Relaxed structures: Imm2 Cu2GeTe3(010) on Fm-3m Au(100)

2 cells of Cu2GeTe3(010) on 6 of Au(100), with [001] along [011]; the film is strained by +1.9% and −1.2% in the plane and +0.0% along its normal. The learned potential PET-MAD placed the film on the substrate, for up to three pairs of terminations. DFT then relaxed up to 6 Å on each side of the interface, with the rest of the substrate held and the rest of the film rigid, and the same atoms of each slab alone.

The interface (36 Au, 8 Cu, 4 Ge and 12 Te atoms), relaxed in r2SCAN+rVV10:
60
Lattice="5.8147 0 0 0 8.722 0 0 0 38.4" pbc="T T F"
Au 1.456 1.448 7.548
Au 4.364 1.448 7.548
Au 1.456 4.355 7.548
Au 4.364 4.355 7.548
Au 1.456 7.262 7.548
Au 4.364 7.262 7.548
Au 0.001 2.9 9.585
Au 2.908 2.9 9.585
Au 0.001 5.807 9.585
Au 2.908 5.807 9.585
Au 0.001 8.715 9.585
Au 2.908 8.715 9.585
Au 1.46 1.457 11.653
Au 4.368 1.457 11.653
Au 1.46 4.364 11.653
Au 4.368 4.364 11.653
Au 1.46 7.271 11.653
Au 4.368 7.271 11.653
Au 0.019 2.914 13.691
Au 2.913 2.913 13.682
Au 0 5.828 13.691
Au 2.901 5.83 13.706
Au 0 8.721 13.691
Au 2.901 8.719 13.706
Au 4.374 1.462 15.714
Au 4.375 4.369 15.714
Au 1.455 1.452 15.756
Au 1.456 4.379 15.756
Au 1.403 7.277 15.788
Au 4.329 7.277 15.767
Au 3.033 2.916 17.729
Au 2.879 0.032 17.806
Au 5.631 0.015 17.812
Au 0.07 2.917 17.804
Au 2.88 5.8 17.806
Au 5.631 5.82 17.812
Cu 2.706 7.277 19.966
Te 1.098 0.601 20.082
Cu 2.037 2.917 20.118
Te 1.098 5.232 20.082
Te 3.669 2.916 22.146
Ge 5.355 0.729 22.288
Ge 5.355 5.103 22.288
Te 3.727 7.277 22.267
Cu 2.327 2.916 24.334
Cu 2.264 7.277 24.386
Te 0.975 0.753 24.464
Te 0.975 5.079 24.464
Te 3.882 2.915 26.381
Te 3.882 7.276 26.381
Cu 5.204 0.734 26.452
Cu 5.204 5.095 26.452
Te 0.87 0.735 28.535
Te 0.87 5.096 28.535
Ge 2.468 2.916 28.576
Ge 2.468 7.277 28.576
Cu 4.776 0.731 30.153
Cu 4.776 5.092 30.153
Te 3.712 2.914 30.824
Te 3.712 7.275 30.824

The strained slab of Imm2 Cu2GeTe3(010) alone (8 Cu, 4 Ge and 12 Te atoms), relaxed in r2SCAN+rVV10:
24
Lattice="5.8147 0 0 0 8.722 0 0 0 24" pbc="T T F"
Te 0.803 0.732 6.594
Te 0.803 5.093 6.594
Cu 1.866 2.913 7.231
Cu 1.866 7.274 7.231
Ge 5.364 0.732 8.841
Ge 5.364 5.093 8.841
Te 3.728 2.913 8.878
Te 3.728 7.274 8.878
Te 0.966 0.732 11.041
Cu 2.279 2.913 10.979
Te 0.966 5.093 11.041
Cu 2.279 7.274 10.979
Cu 5.193 0.731 13.048
Te 3.871 2.912 12.977
Cu 5.193 5.092 13.048
Te 3.871 7.273 12.977
Te 0.859 0.732 15.132
Te 0.859 5.092 15.132
Ge 2.457 2.912 15.172
Ge 2.457 7.273 15.172
Cu 4.765 0.727 16.749
Cu 4.765 5.088 16.749
Te 3.701 2.91 17.42
Te 3.701 7.271 17.42
